Relaxed structures from a DFT study of these cases:
- tetrakis(dimethylamido)hafnium adsorbed on a full inhibitor layer of benzenethiol (bound by PhSH → C6H5S* + ½ H2; 5.4 per nm²) on bare Cu(111)
- the reaction [C6H5S]* + Hf(NMe2)4 → NMe2* + [C6H5S]Hf(NMe2)3 (Hf(NMe2)4 = tetrakis(dimethylamido)hafnium) at a full inhibitor layer of benzenethiol (bound by PhSH → C6H5S* + ½ H2; 5.4 per nm²) on bare Cu(111)
- tetrakis(dimethylamido)hafnium adsorbed on a full inhibitor layer of benzenethiol (bound by PhSH → C6H5S* + ½ H2; 5.4 per nm²), less one molecule per cell, on bare Cu(111)
- the reaction [C6H5S]* + Hf(NMe2)4 → NMe2* + [C6H5S]Hf(NMe2)3 (Hf(NMe2)4 = tetrakis(dimethylamido)hafnium) at a full inhibitor layer of benzenethiol (bound by PhSH → C6H5S* + ½ H2; 5.4 per nm²), less one molecule per cell, on bare Cu(111)
- the reaction Hf(NMe2)4 → C8H23HfN4* + H* (by C-H scission; Hf(NMe2)4 = tetrakis(dimethylamido)hafnium) at a full inhibitor layer of benzenethiol (bound by PhSH → C6H5S* + ½ H2; 5.4 per nm²), less one molecule per cell, on bare Cu(111)

They can include metastable forms and reference structures, such as a clean host or a free molecule. Learned potentials proposed many of the starting structures, and made any amorphous part.

A slab (C56Cu108H64HfN4S8), relaxed in r2SCAN+rVV10 with the first 54 atoms held:
241
Lattice="13.0813 0 0 -6.5407 11.3288 0 0 0 32.5" pbc="T T F"
Cu 2.907 0 6
Cu 7.267 0 6
Cu 11.628 0 6
Cu 0.727 1.259 6
Cu 5.087 1.259 6
Cu 9.448 1.259 6
Cu -1.454 2.518 6
Cu 2.907 2.518 6
Cu 7.267 2.518 6
Cu 0.727 3.776 6
Cu 5.087 3.776 6
Cu 9.448 3.776 6
Cu -1.454 5.035 6
Cu 2.907 5.035 6
Cu 7.267 5.035 6
Cu -3.634 6.294 6
Cu 0.727 6.294 6
Cu 5.087 6.294 6
Cu -1.454 7.553 6
Cu 2.907 7.553 6
Cu 7.267 7.553 6
Cu -3.634 8.811 6
Cu 0.727 8.811 6
Cu 5.087 8.811 6
Cu -5.814 10.07 6
Cu -1.453 10.07 6
Cu 2.907 10.07 6
Cu 1.454 0 8.056
Cu 5.814 0 8.056
Cu 10.174 0 8.056
Cu -0.727 1.259 8.056
Cu 3.634 1.259 8.056
Cu 7.994 1.259 8.056
Cu 1.454 2.518 8.056
Cu 5.814 2.518 8.056
Cu 10.174 2.518 8.056
Cu -0.727 3.776 8.056
Cu 3.634 3.776 8.056
Cu 7.994 3.776 8.056
Cu -2.907 5.035 8.056
Cu 1.454 5.035 8.056
Cu 5.814 5.035 8.056
Cu -0.727 6.294 8.056
Cu 3.634 6.294 8.056
Cu 7.994 6.294 8.056
Cu -2.907 7.553 8.056
Cu 1.454 7.553 8.056
Cu 5.814 7.553 8.056
Cu -5.087 8.811 8.056
Cu -0.727 8.811 8.056
Cu 3.634 8.811 8.056
Cu -2.907 10.07 8.056
Cu 1.454 10.07 8.056
Cu 5.814 10.07 8.056
Cu 2.182 1.226 10.118
Cu 6.522 1.262 10.141
Cu 10.891 1.251 10.098
Cu 0.002 2.509 10.097
Cu 4.347 2.507 10.098
Cu 8.723 2.509 10.109
Cu -2.163 3.771 10.117
Cu 2.185 3.751 10.104
Cu 6.542 3.764 10.091
Cu -0.02 5.009 10.1
Cu 4.35 5.03 10.128
Cu 8.715 5.017 10.094
Cu -2.174 6.244 10.114
Cu 2.158 6.265 10.103
Cu 6.508 6.279 10.098
Cu -0.023 7.538 10.121
Cu 8.716 7.547 10.085
Cu 4.335 7.55 10.088
Cu -2.203 8.787 10.086
Cu 2.169 8.797 10.105
Cu 6.53 8.817 10.095
Cu -4.362 10.05 10.134
Cu -0.002 10.051 10.079
Cu 4.35 10.066 10.138
Cu -2.197 11.32 10.12
Cu 2.163 11.317 10.113
Cu 6.523 11.302 10.11
Cu 7.201 0.01 12.138
Cu 0.722 1.237 12.091
Cu 9.397 1.24 12.134
Cu -1.388 2.544 12.108
Cu 0.726 3.719 12.113
Cu 5.1 3.779 12.104
Cu 9.582 3.811 12.092
Cu 7.203 5.118 12.134
Cu 0.648 6.268 12.101
Cu 9.412 6.297 12.076
Cu -1.474 7.501 12.111
Cu 2.833 7.496 12.122
Cu 7.254 7.553 12.071
Cu 5.127 8.827 12.133
Cu -1.467 10.049 12.063
Cu 2.944 10.032 12.149
Cu 5.073 1.222 12.191
Cu 2.879 2.443 12.177
Cu 7.247 2.488 12.163
Cu 2.948 4.978 12.152
Cu 5.065 6.308 12.185
Cu 0.678 8.747 12.159
Cu -3.669 8.751 12.21
Cu 7.25 10.028 12.19
Cu -3.615 11.255 12.227
Cu 5.087 11.323 12.202
S 8.064 3.846 13.768
S 10.872 1.353 13.905
S 1.409 4.902 13.868
H -1.595 5.297 13.903
S 4.257 7.58 13.917
S 1.421 10.001 13.87
S 4.3 2.274 14.024
S -2.27 8.156 14.071
S -5.009 10.843 14.105
H 7.206 8.02 14.575
H 0.524 2.225 14.71
H 5.266 4.944 14.694
H -1.363 10.842 14.655
C -1.796 5.562 14.937
H 0.497 7.477 15.017
H 5.371 10.219 15.018
H 7.211 1.477 15.195
C -2.196 6.862 15.256
C 1.354 4.083 15.427
C 4.365 1.308 15.518
C 7.894 3.494 15.488
C 4.43 6.763 15.48
C 7.532 8.467 15.512
C 1.323 9.394 15.532
C -5.027 9.762 15.521
C 4.884 0.015 15.57
C 11.008 0.757 15.572
C 0.846 2.782 15.583
H -1.424 3.597 15.64
C 4.974 5.486 15.587
C 0.797 8.136 15.823
C 5.036 10.843 15.839
C 7.447 2.246 15.922
C -1.681 4.605 15.926
H 8.574 5.444 16.059
H 2.158 11.199 16.334
H 10.046 2.483 16.422
C 8.221 4.484 16.411
H 2.222 5.775 16.416
C 1.796 4.791 16.54
H 3.59 8.43 16.542
C 10.536 1.544 16.629
C -2.493 7.176 16.59
C 4.038 7.451 16.631
C 1.738 10.232 16.568
C 3.977 1.933 16.703
H 3.566 2.93 16.657
H 6.945 6.781 16.685
C 7.39 7.766 16.703
C -4.619 10.315 16.738
H -4.212 11.315 16.747
C 0.743 2.221 16.839
C 5.153 4.921 16.84
H -2.835 8.172 16.835
H -1.102 9.702 16.816
C -1.503 10.707 16.794
H 0.352 1.216 16.945
H 5.579 3.932 16.914
C 0.657 7.748 17.151
C 5.158 10.411 17.152
C 7.328 2.004 17.283
C -1.948 4.915 17.264
H 5.61 9.45 17.348
H 0.228 6.779 17.37
H 6.981 1.037 17.615
C -2.391 6.211 17.573
C 1.729 4.22 17.811
C 8.085 4.233 17.768
C 10.65 1.094 17.937
C 4.159 1.302 17.926
C 4.242 6.884 17.882
C 7.785 8.325 17.914
C -4.745 9.6 17.922
C 1.603 9.829 17.887
C 4.695 0.021 17.98
C 1.182 2.922 17.977
H -2.131 4.088 17.961
C 4.811 5.62 17.993
C 7.641 2.993 18.211
C 1.053 8.588 18.186
C 4.697 11.191 18.204
H 8.307 5.026 18.474
H 2.248 4.726 18.619
H -2.717 6.466 18.573
H 10.24 1.701 18.739
Cu -0.204 4.335 18.719
H 1.925 10.497 18.678
H 3.889 1.829 18.836
H 3.954 7.447 18.766
H 7.653 7.767 18.837
H 1.311 2.392 18.915
H -4.412 10.055 18.851
H -1.694 10.848 18.931
H 4.997 5.173 18.965
H 0.938 8.278 19.218
H 4.771 10.821 19.22
H 7.529 2.794 19.273
H 0.307 0.617 19.714
H -1.19 6.891 19.835
H 10.133 4.912 19.908
H 2.67 0.803 20.455
H 3.015 4.021 20.461
N -0.891 4.872 20.498
H 12.152 1.518 20.583
H 10.677 3.399 20.622
C 0.024 0.986 20.709
C -2.299 4.486 20.678
H 3.375 5.739 20.672
C -0.728 6.33 20.654
H 0.334 6.583 20.672
C 3.203 4.798 21.213
H 12.914 0.111 21.347
N 1.032 1.856 21.282
C 2.307 1.183 21.421
H -1.183 6.678 21.592
Hf 0.498 3.748 21.726
H 4.138 4.526 21.723
H -2.671 4.814 21.656
H 3.062 1.862 21.826
H 2.228 0.323 22.101
N 2.096 4.901 22.148
H 2.511 6.869 22.791
C 2.357 5.859 23.197
N -0.566 3.538 23.428
H -0.856 5.624 23.512
H -0.486 1.458 23.65
H 3.26 5.596 23.765
H 1.523 5.898 23.9
C -1.1 4.718 24.077
H 11.094 2.2 24.239
C -0.898 2.331 24.156
H -2.195 4.675 24.168
H -0.691 4.845 25.09
H -0.495 2.355 25.178

A slab (C50Cu108H59HfN4S7), relaxed in r2SCAN+rVV10 with the first 54 atoms held:
229
Lattice="13.0813 0 0 -6.5407 11.3288 0 0 0 32.5" pbc="T T F"
Cu 2.907 0 6
Cu 7.267 0 6
Cu 11.628 0 6
Cu 0.727 1.259 6
Cu 5.087 1.259 6
Cu 9.448 1.259 6
Cu -1.454 2.518 6
Cu 2.907 2.518 6
Cu 7.267 2.518 6
Cu 0.727 3.776 6
Cu 5.087 3.776 6
Cu 9.448 3.776 6
Cu -1.454 5.035 6
Cu 2.907 5.035 6
Cu 7.267 5.035 6
Cu -3.634 6.294 6
Cu 0.727 6.294 6
Cu 5.087 6.294 6
Cu -1.454 7.553 6
Cu 2.907 7.553 6
Cu 7.267 7.553 6
Cu -3.634 8.811 6
Cu 0.727 8.811 6
Cu 5.087 8.811 6
Cu -5.814 10.07 6
Cu -1.453 10.07 6
Cu 2.907 10.07 6
Cu 1.454 0 8.056
Cu 5.814 0 8.056
Cu 10.174 0 8.056
Cu -0.727 1.259 8.056
Cu 3.634 1.259 8.056
Cu 7.994 1.259 8.056
Cu 1.454 2.518 8.056
Cu 5.814 2.518 8.056
Cu 10.174 2.518 8.056
Cu -0.727 3.776 8.056
Cu 3.634 3.776 8.056
Cu 7.994 3.776 8.056
Cu -2.907 5.035 8.056
Cu 1.454 5.035 8.056
Cu 5.814 5.035 8.056
Cu -0.727 6.294 8.056
Cu 3.634 6.294 8.056
Cu 7.994 6.294 8.056
Cu -2.907 7.553 8.056
Cu 1.454 7.553 8.056
Cu 5.814 7.553 8.056
Cu -5.087 8.811 8.056
Cu -0.727 8.811 8.056
Cu 3.634 8.811 8.056
Cu -2.907 10.07 8.056
Cu 1.454 10.07 8.056
Cu 5.814 10.07 8.056
Cu 4.36 0.002 10.091
Cu 6.529 1.245 10.143
Cu 10.901 1.243 10.108
Cu 2.143 1.254 10.108
Cu -0.015 2.503 10.109
Cu 4.344 2.512 10.091
Cu 8.7 2.508 10.09
Cu 2.172 3.753 10.119
Cu 6.539 3.774 10.117
Cu 10.876 3.758 10.119
Cu 0.014 5.019 10.099
Cu 4.344 5.016 10.138
Cu 8.713 5.031 10.107
Cu -2.185 6.288 10.082
Cu 2.172 6.273 10.084
Cu 6.543 6.286 10.12
Cu -4.352 7.542 10.135
Cu -0.015 7.535 10.142
Cu 4.362 7.539 10.092
Cu -2.186 8.794 10.087
Cu 2.168 8.805 10.091
Cu 6.532 8.793 10.089
Cu -4.361 10.048 10.102
Cu 0.003 10.058 10.103
Cu 4.355 10.054 10.145
Cu 2.164 11.31 10.087
Cu 6.523 11.313 10.08
Cu 2.894 0 12.101
Cu 9.446 1.243 12.07
Cu 2.833 2.454 12.146
Cu 5.12 3.79 12.146
Cu -1.442 5.028 12.071
Cu -3.602 6.239 12.145
Cu 5.039 6.237 12.143
Cu 2.905 7.544 12.062
Cu 7.354 7.583 12.141
Cu -5.802 10.071 12.089
Cu -1.459 10.091 12.082
Cu 7.249 0.02 12.185
Cu 0.702 1.207 12.175
Cu 5.062 1.235 12.18
Cu 7.266 2.457 12.154
Cu 11.591 2.565 12.163
Cu 0.693 3.699 12.151
Cu 9.467 3.761 12.169
Cu 2.897 5.024 12.171
Cu 7.273 5.084 12.171
Cu 0.711 6.336 12.164
Cu -1.441 7.554 12.175
Cu 0.699 8.769 12.15
Cu 5.075 8.832 12.167
Cu -3.627 8.917 12.19
Cu 2.936 10.062 12.153
Cu 5.074 11.274 12.174
S 5.878 7.563 13.823
S 12.296 1.231 13.934
S 4.333 2.559 13.892
S 8.045 3.79 13.927
S 1.385 5.037 13.894
S -2.9 7.643 13.906
S 1.519 10.084 13.89
H -2.237 4.369 14.632
H 1.885 0.188 14.66
H -1.072 11.31 14.714
H 3.423 6.795 15.042
H 8.871 1.276 15.143
H -0.315 7.012 15.096
H 4.998 9.831 15.418
C 0.1 1.081 15.475
C 4.83 1.895 15.462
C 8.886 4.07 15.474
C 10.25 4.347 15.541
C 2.049 5.212 15.534
C -2.219 7.914 15.529
C 6.137 8.004 15.521
C 2.047 10.506 15.534
C 1.381 0.536 15.559
C 5.332 0.603 15.594
C 3.016 6.172 15.832
C 8.895 0.489 15.889
H 7.324 6.251 15.884
C -0.944 7.457 15.86
C 5.572 9.163 16.051
H 1.847 8.476 16.185
H -4.02 8.86 16.227
H 0.818 3.622 16.294
C 6.88 7.137 16.32
H 11.542 1.955 16.549
H 4.263 3.707 16.47
C 1.541 4.388 16.541
C -3.036 8.497 16.498
C 2.072 9.489 16.486
C -0.548 1.529 16.627
C 4.65 2.703 16.586
H 7.067 3.759 16.581
C 8.12 4.009 16.642
C 2.007 0.447 16.795
C -2.244 4.596 16.775
H -1.184 4.815 16.824
H 3.005 0.031 16.856
C 5.649 0.117 16.856
H -0.499 10.442 16.955
C 3.452 6.321 17.145
C 9.194 0.774 17.216
C -0.511 7.543 17.178
H 4.199 7.073 17.373
H 0.466 7.153 17.443
C 5.755 9.442 17.4
H 9.411 1.796 17.501
C 7.055 7.431 17.664
C 4.958 2.202 17.843
C 1.98 4.549 17.848
C -2.585 8.587 17.808
C 2.366 9.788 17.807
H 5.32 10.342 17.813
C 1.368 0.897 17.945
C 0.091 1.439 17.857
C 8.72 4.264 17.869
C 10.076 4.569 17.937
C 5.458 0.91 17.983
C 2.931 5.518 18.156
C -1.33 8.098 18.155
C 6.491 8.581 18.208
C 2.65 11.098 18.178
H 7.647 6.76 18.276
H 2.382 8.989 18.542
H 1.582 3.899 18.619
H -3.227 9.044 18.555
H -0.417 1.795 18.747
H 4.797 2.829 18.713
H 8.133 4.208 18.781
H 1.873 0.83 18.903
H -2.548 4.77 18.899
H 5.702 0.519 18.964
H 9.419 0.008 19.211
H 3.278 5.641 19.176
H -0.982 8.161 19.18
H 6.629 8.814 19.259
H 6.103 4.938 19.409
H 10.714 2.467 19.631
H 6.807 2.489 20.033
H -3.696 6.51 20.136
H -0.84 4.364 20.197
C 6.215 5.166 20.482
H 6.552 6.202 20.564
C 10.443 2.455 20.698
H -4.467 8.007 20.674
H 9.428 2.053 20.764
H 5.211 5.103 20.93
C -3.69 7.27 20.931
H -2.718 7.78 20.87
C 6.726 2.888 21.055
N 7.141 4.275 21.145
H 11.116 1.744 21.203
C -1.218 4.304 21.232
N 10.518 3.773 21.289
H 5.682 2.761 21.382
H 7.34 2.256 21.708
H -1.181 5.31 21.658
H -0.51 3.675 21.793
Hf 8.884 4.676 22.129
N 9.172 6.674 22.234
H -4.656 8.415 23.168
C -3.881 7.645 23.3
H -2.913 8.167 23.346
N 8.702 3.941 24.015
H 6.645 4.357 24.11
H 10.698 3.337 24.237
H -4.048 7.157 24.261
C 7.436 3.912 24.718
C 9.758 3.328 24.792
H 9.524 2.281 25.041
H 7.132 2.884 24.965
H 9.92 3.856 25.743
H 7.486 4.471 25.665

A slab (C50Cu108H59HfN4S7), relaxed in r2SCAN+rVV10 with the first 54 atoms held:
229
Lattice="13.0813 0 0 -6.5407 11.3288 0 0 0 32.5" pbc="T T F"
Cu 2.907 0 6
Cu 7.267 0 6
Cu 11.628 0 6
Cu 0.727 1.259 6
Cu 5.087 1.259 6
Cu 9.448 1.259 6
Cu -1.454 2.518 6
Cu 2.907 2.518 6
Cu 7.267 2.518 6
Cu 0.727 3.776 6
Cu 5.087 3.776 6
Cu 9.448 3.776 6
Cu -1.454 5.035 6
Cu 2.907 5.035 6
Cu 7.267 5.035 6
Cu -3.634 6.294 6
Cu 0.727 6.294 6
Cu 5.087 6.294 6
Cu -1.454 7.553 6
Cu 2.907 7.553 6
Cu 7.267 7.553 6
Cu -3.634 8.811 6
Cu 0.727 8.811 6
Cu 5.087 8.811 6
Cu -5.814 10.07 6
Cu -1.453 10.07 6
Cu 2.907 10.07 6
Cu 1.454 0 8.056
Cu 5.814 0 8.056
Cu 10.174 0 8.056
Cu -0.727 1.259 8.056
Cu 3.634 1.259 8.056
Cu 7.994 1.259 8.056
Cu 1.454 2.518 8.056
Cu 5.814 2.518 8.056
Cu 10.174 2.518 8.056
Cu -0.727 3.776 8.056
Cu 3.634 3.776 8.056
Cu 7.994 3.776 8.056
Cu -2.907 5.035 8.056
Cu 1.454 5.035 8.056
Cu 5.814 5.035 8.056
Cu -0.727 6.294 8.056
Cu 3.634 6.294 8.056
Cu 7.994 6.294 8.056
Cu -2.907 7.553 8.056
Cu 1.454 7.553 8.056
Cu 5.814 7.553 8.056
Cu -5.087 8.811 8.056
Cu -0.727 8.811 8.056
Cu 3.634 8.811 8.056
Cu -2.907 10.07 8.056
Cu 1.454 10.07 8.056
Cu 5.814 10.07 8.056
Cu 2.139 1.246 10.106
Cu 10.899 1.243 10.105
Cu 6.519 1.251 10.108
Cu -0.015 2.498 10.11
Cu 4.338 2.502 10.095
Cu 8.698 2.507 10.086
Cu 2.17 3.746 10.113
Cu 6.54 3.759 10.124
Cu 10.883 3.752 10.116
Cu 0.019 5.017 10.1
Cu 4.352 5.003 10.134
Cu 8.713 5.021 10.105
Cu -2.182 6.279 10.08
Cu 2.181 6.274 10.101
Cu 6.545 6.273 10.108
Cu -0.016 7.538 10.144
Cu 4.355 7.527 10.106
Cu 8.728 7.531 10.127
Cu -2.196 8.785 10.087
Cu 2.163 8.776 10.098
Cu 6.52 8.784 10.087
Cu -4.369 10.038 10.1
Cu -0.017 10.038 10.083
Cu 4.343 10.048 10.138
Cu -2.191 11.322 10.082
Cu 2.169 11.294 10.082
Cu 6.514 11.305 10.082
Cu 9.426 1.218 12.067
Cu 2.837 2.44 12.15
Cu -1.43 5.023 12.076
Cu 5.071 6.207 12.143
Cu 9.477 6.215 12.139
Cu 2.939 7.519 12.127
Cu 7.355 7.555 12.124
Cu -1.483 10.087 12.087
Cu 7.263 10.059 12.089
Cu -3.662 11.316 12.095
Cu 0.695 11.303 12.093
Cu 0.695 1.193 12.171
Cu 5.063 1.209 12.166
Cu 7.26 2.402 12.168
Cu 11.594 2.551 12.162
Cu 0.694 3.684 12.156
Cu 9.492 3.746 12.155
Cu 5.121 3.752 12.158
Cu 2.924 5.003 12.153
Cu 7.275 5.047 12.168
Cu 0.703 6.349 12.152
Cu -1.456 7.549 12.169
Cu -3.644 8.903 12.189
Cu 0.638 8.853 12.18
Cu 5.069 8.852 12.161
Cu 2.867 10.074 12.163
Cu 5.046 11.277 12.172
S 5.886 7.561 13.793
S 12.31 1.224 13.937
S 4.342 2.482 13.915
S 8.085 3.716 13.891
S 1.439 5.003 13.855
S -2.929 7.602 13.889
S 2.096 8.854 13.914
H -0.772 11.305 14.545
H 1.889 0.156 14.649
H 9.127 0.368 14.597
H -2.369 4.567 14.901
H 3.811 6.216 15.046
H -0.413 6.833 15.159
C 4.862 1.716 15.437
C 2.332 9.732 15.445
C 5.527 0.492 15.472
C 0.111 1.045 15.479
C 8.777 3.86 15.526
C 2.064 5.053 15.518
C -2.267 7.868 15.52
C 6.237 7.854 15.506
C 2.566 11.104 15.508
C 1.387 0.491 15.554
H 5.199 9.742 15.566
C 10.077 4.316 15.745
H 7.323 6.012 15.706
C 3.234 5.745 15.833
C -1.029 7.346 15.891
H -4.027 8.934 16.145
C 5.761 9.005 16.131
C 6.959 6.895 16.214
H 0.439 3.857 16.258
H 6.949 3.167 16.425
C -3.065 8.537 16.447
C 1.325 4.422 16.52
H 2.122 7.91 16.547
C -0.535 1.477 16.639
H 11.563 1.919 16.569
C 4.558 2.384 16.625
H 4.034 3.33 16.589
C 7.953 3.531 16.605
C 2.291 8.974 16.614
C 9.307 0.373 16.744
H -0.158 10.305 16.715
C -0.666 11.262 16.693
C 2.012 0.378 16.788
H 9.47 1.441 16.793
H -3.531 11.287 16.84
C -2.542 4.453 17.05
H -1.539 4.828 17.219
C 3.634 5.841 17.162
C -0.612 7.47 17.211
H 4.532 6.397 17.406
H 0.333 7.034 17.513
C 6.015 9.189 17.484
C 7.207 7.095 17.564
C 4.924 1.823 17.841
C 1.74 4.517 17.841
C -2.624 8.67 17.755
C 2.494 9.582 17.844
C 5.575 0.594 17.88
C 1.375 0.808 17.946
C 0.099 1.355 17.868
C 8.435 3.657 17.9
C 2.736 10.948 17.912
H 5.647 10.083 17.969
C 9.726 4.125 18.13
H 7.785 6.356 18.107
C -1.404 8.129 18.145
C 2.884 5.24 18.169
C 6.735 8.239 18.201
H -3.249 9.191 18.473
H 1.164 4.021 18.615
H 7.8 3.377 18.733
H 2.473 8.979 18.746
H 5.846 0.144 18.828
H -0.412 1.697 18.763
H 4.681 2.348 18.759
H 9.441 0.097 18.87
H 1.879 0.723 18.903
H 10.083 4.244 19.147
H 3.197 5.327 19.203
H -1.07 8.219 19.173
H 6.935 8.399 19.255
H -3.39 6.735 19.575
H 7.605 1.408 19.823
H 10.063 1.894 20.013
H 6.78 4.89 19.963
H 5.146 4.422 20.439
H 5.624 6.134 20.437
H 8.185 6.887 20.496
C -3.809 6.826 20.586
C 5.97 5.115 20.67
H -1.467 5.483 20.66
C 7.516 1.616 20.899
H -3.457 7.787 20.997
H 6.524 2.041 21.079
C 9.873 2.006 21.091
H 7.566 0.648 21.421
N 8.547 2.521 21.359
N 9.65 5.716 21.433
H 10.641 2.68 21.486
H 10.029 1.023 21.562
C -1.998 5.651 21.612
N 6.42 4.985 22.041
H -1.604 6.587 22.038
Hf 8.339 4.354 22.221
H -1.725 4.843 22.297
H 4.513 4.623 22.876
H 5.013 6.321 22.875
C 5.38 5.291 22.994
H 5.755 5.179 24.013
N 8.825 4.116 24.178
H 8.816 2.029 24.317
H 8.997 6.205 24.355
C 9.011 2.903 24.94
C 9.107 5.301 24.964
H 10.038 2.822 25.33
H -2.947 5.293 25.359
H 8.335 2.862 25.807
H 8.426 5.392 25.823

A slab (C50Cu108H59HfN4S7), relaxed in r2SCAN+rVV10 with the first 54 atoms held:
229
Lattice="13.0813 0 0 -6.5407 11.3288 0 0 0 32.5" pbc="T T F"
Cu 2.907 0 6
Cu 7.267 0 6
Cu 11.628 0 6
Cu 0.727 1.259 6
Cu 5.087 1.259 6
Cu 9.448 1.259 6
Cu -1.454 2.518 6
Cu 2.907 2.518 6
Cu 7.267 2.518 6
Cu 0.727 3.776 6
Cu 5.087 3.776 6
Cu 9.448 3.776 6
Cu -1.454 5.035 6
Cu 2.907 5.035 6
Cu 7.267 5.035 6
Cu -3.634 6.294 6
Cu 0.727 6.294 6
Cu 5.087 6.294 6
Cu -1.454 7.553 6
Cu 2.907 7.553 6
Cu 7.267 7.553 6
Cu -3.634 8.811 6
Cu 0.727 8.811 6
Cu 5.087 8.811 6
Cu -5.814 10.07 6
Cu -1.453 10.07 6
Cu 2.907 10.07 6
Cu 1.454 0 8.056
Cu 5.814 0 8.056
Cu 10.174 0 8.056
Cu -0.727 1.259 8.056
Cu 3.634 1.259 8.056
Cu 7.994 1.259 8.056
Cu 1.454 2.518 8.056
Cu 5.814 2.518 8.056
Cu 10.174 2.518 8.056
Cu -0.727 3.776 8.056
Cu 3.634 3.776 8.056
Cu 7.994 3.776 8.056
Cu -2.907 5.035 8.056
Cu 1.454 5.035 8.056
Cu 5.814 5.035 8.056
Cu -0.727 6.294 8.056
Cu 3.634 6.294 8.056
Cu 7.994 6.294 8.056
Cu -2.907 7.553 8.056
Cu 1.454 7.553 8.056
Cu 5.814 7.553 8.056
Cu -5.087 8.811 8.056
Cu -0.727 8.811 8.056
Cu 3.634 8.811 8.056
Cu -2.907 10.07 8.056
Cu 1.454 10.07 8.056
Cu 5.814 10.07 8.056
Cu -4.385 10.075 10.037
Cu 2.186 1.248 10.108
Cu 10.889 1.231 10.105
Cu -0.006 2.514 10.099
Cu 4.351 2.511 10.097
Cu 8.715 2.489 10.113
Cu 10.883 3.745 10.1
Cu 2.187 3.76 10.108
Cu 6.552 3.77 10.089
Cu 0.005 5.02 10.068
Cu 4.359 5.037 10.115
Cu 8.708 5.026 10.13
Cu -2.2 6.285 10.09
Cu 2.174 6.277 10.124
Cu 6.526 6.302 10.133
Cu 8.683 7.507 10.08
Cu 4.358 7.556 10.1
Cu -2.192 8.781 10.067
Cu 2.176 8.789 10.114
Cu 4.364 10.046 10.137
Cu -0.006 10.052 10.082
Cu -2.199 11.327 10.11
Cu 2.165 11.298 10.119
Cu 6.52 11.301 10.111
Cu 6.525 1.26 10.155
Cu -0.029 7.544 10.159
Cu 6.574 8.79 10.151
Cu -3.726 8.79 11.945
Cu 9.4 1.21 12.14
Cu 0.721 1.257 12.077
Cu -1.417 2.537 12.134
Cu 0.712 3.749 12.136
Cu 5.108 3.771 12.081
Cu 9.514 3.764 12.147
Cu -1.448 5.021 12.053
Cu 7.21 5.109 12.122
Cu 0.675 6.289 12.141
Cu 5.079 6.273 12.148
Cu 5.201 8.818 12.142
Cu -1.509 10.034 12.066
Cu 0.648 11.326 12.146
Cu 5.06 1.224 12.189
Cu 2.883 2.463 12.191
Cu 7.256 2.494 12.189
Cu 2.953 4.969 12.163
Cu 9.436 6.286 12.156
Cu -1.485 7.535 12.216
Cu 2.874 7.507 12.165
Cu 0.685 8.77 12.169
Cu 2.973 10.011 12.154
Cu -5.778 10.102 12.189
Cu -3.671 11.286 12.189
Cu 5.13 11.294 12.209
H -4.554 10.617 13.515
S 10.854 1.205 13.921
S 7.989 3.867 13.868
S 1.512 4.815 13.947
S 4.406 7.466 13.917
S 1.449 10.003 13.896
S 4.262 2.159 14.081
S -2.952 7.495 14.057
Cu -3.236 9.741 14.104
H 0.72 1.978 14.395
H -1.673 4.889 14.388
H -1.26 10.734 14.451
H 0.35 7.412 14.731
H 5.387 4.844 14.77
H 6.952 1.39 14.989
H 5.106 9.957 15.066
C 0.875 2.473 15.35
C -1.865 11.011 15.319
C 4.165 0.996 15.402
C 1.331 3.791 15.387
C -1.933 5.283 15.369
C 7.737 3.312 15.537
C -2.539 6.532 15.49
C 4.375 6.604 15.476
C 1.177 9.252 15.482
C 10.842 0.559 15.572
C 4.941 5.34 15.626
C 0.611 7.985 15.615
C 7.197 2.056 15.808
C 4.79 10.615 15.869
H 9.992 2.361 16.373
H -1.19 3.571 16.395
H 8.518 5.128 16.365
H -1.383 9.216 16.392
H -5.485 9.586 16.372
H 0.205 0.801 16.495
C 0.587 1.812 16.535
C -1.667 4.533 16.502
H 3.302 8.188 16.451
C -1.84 10.194 16.456
H 1.98 10.955 16.512
C 10.399 1.389 16.607
C 3.69 1.451 16.635
C 8.094 4.159 16.588
C 1.571 4.4 16.618
H 1.962 5.405 16.636
C 3.776 7.226 16.573
H 7.362 7.386 16.616
C 1.522 9.982 16.621
H 3.321 2.464 16.714
C -2.873 7.015 16.753
H -3.333 7.99 16.841
C 4.922 4.716 16.865
C 0.374 7.47 16.882
H 5.345 3.725 16.961
H -0.068 6.49 16.978
C 6.983 1.672 17.126
C 4.86 10.205 17.196
H 6.538 0.707 17.329
H 5.195 9.202 17.42
C -5.281 9.7 17.436
C 7.225 7.423 17.699
C -2.322 10.661 17.672
C 3.73 0.634 17.755
C 0.739 2.453 17.76
C 1.264 3.739 17.8
C -2.015 5.004 17.764
C 3.784 6.605 17.817
H -4.986 10.674 17.804
C 10.49 0.973 17.928
C 7.915 3.746 17.901
C -2.624 6.246 17.882
H 6.161 7.308 17.919
C 1.273 9.462 17.884
C 4.362 5.348 17.97
C 0.692 8.206 18.02
H 7.762 6.583 18.141
C 7.344 2.508 18.177
C 4.457 11.043 18.232
N 7.716 8.688 18.254
H -1.815 4.395 18.64
H -2.274 10.025 18.55
H 3.376 1.029 18.703
H 10.145 1.637 18.712
H 0.431 1.952 18.668
H 1.417 4.248 18.747
H 8.22 4.401 18.712
H 3.304 7.106 18.651
H -2.936 6.62 18.85
H 1.538 10.05 18.757
H 4.353 4.847 18.933
H 0.493 7.792 19.004
H 7.184 2.191 19.202
H 4.504 10.698 19.26
H -6.273 11.18 20.049
H 1.538 1.07 20.125
H 6.428 6.38 20.266
H 4.777 6.956 20.441
H -1.674 7.111 20.415
Hf -5.04 8.75 20.409
H -2.205 8.786 20.471
C 1.062 0.262 20.691
C 5.757 6.935 20.933
H 9.8 5.312 20.961
N -3.689 7.381 21.024
C -2.301 7.816 20.975
N -4.512 10.571 21.058
H 3.696 0.525 21.237
N 6.25 8.279 21.182
H 4.35 9.146 21.482
H 0.576 0.704 21.573
H 8.226 5.751 21.648
C 9.272 6.052 21.581
C -3.413 11.117 21.822
H 5.662 6.359 21.865
H -1.876 7.92 21.984
C 5.325 9.053 21.981
H -2.728 10.329 22.134
H 5.714 10.057 22.159
H -3.379 6.002 22.591
H 2.764 0.295 22.726
H 5.15 8.581 22.958
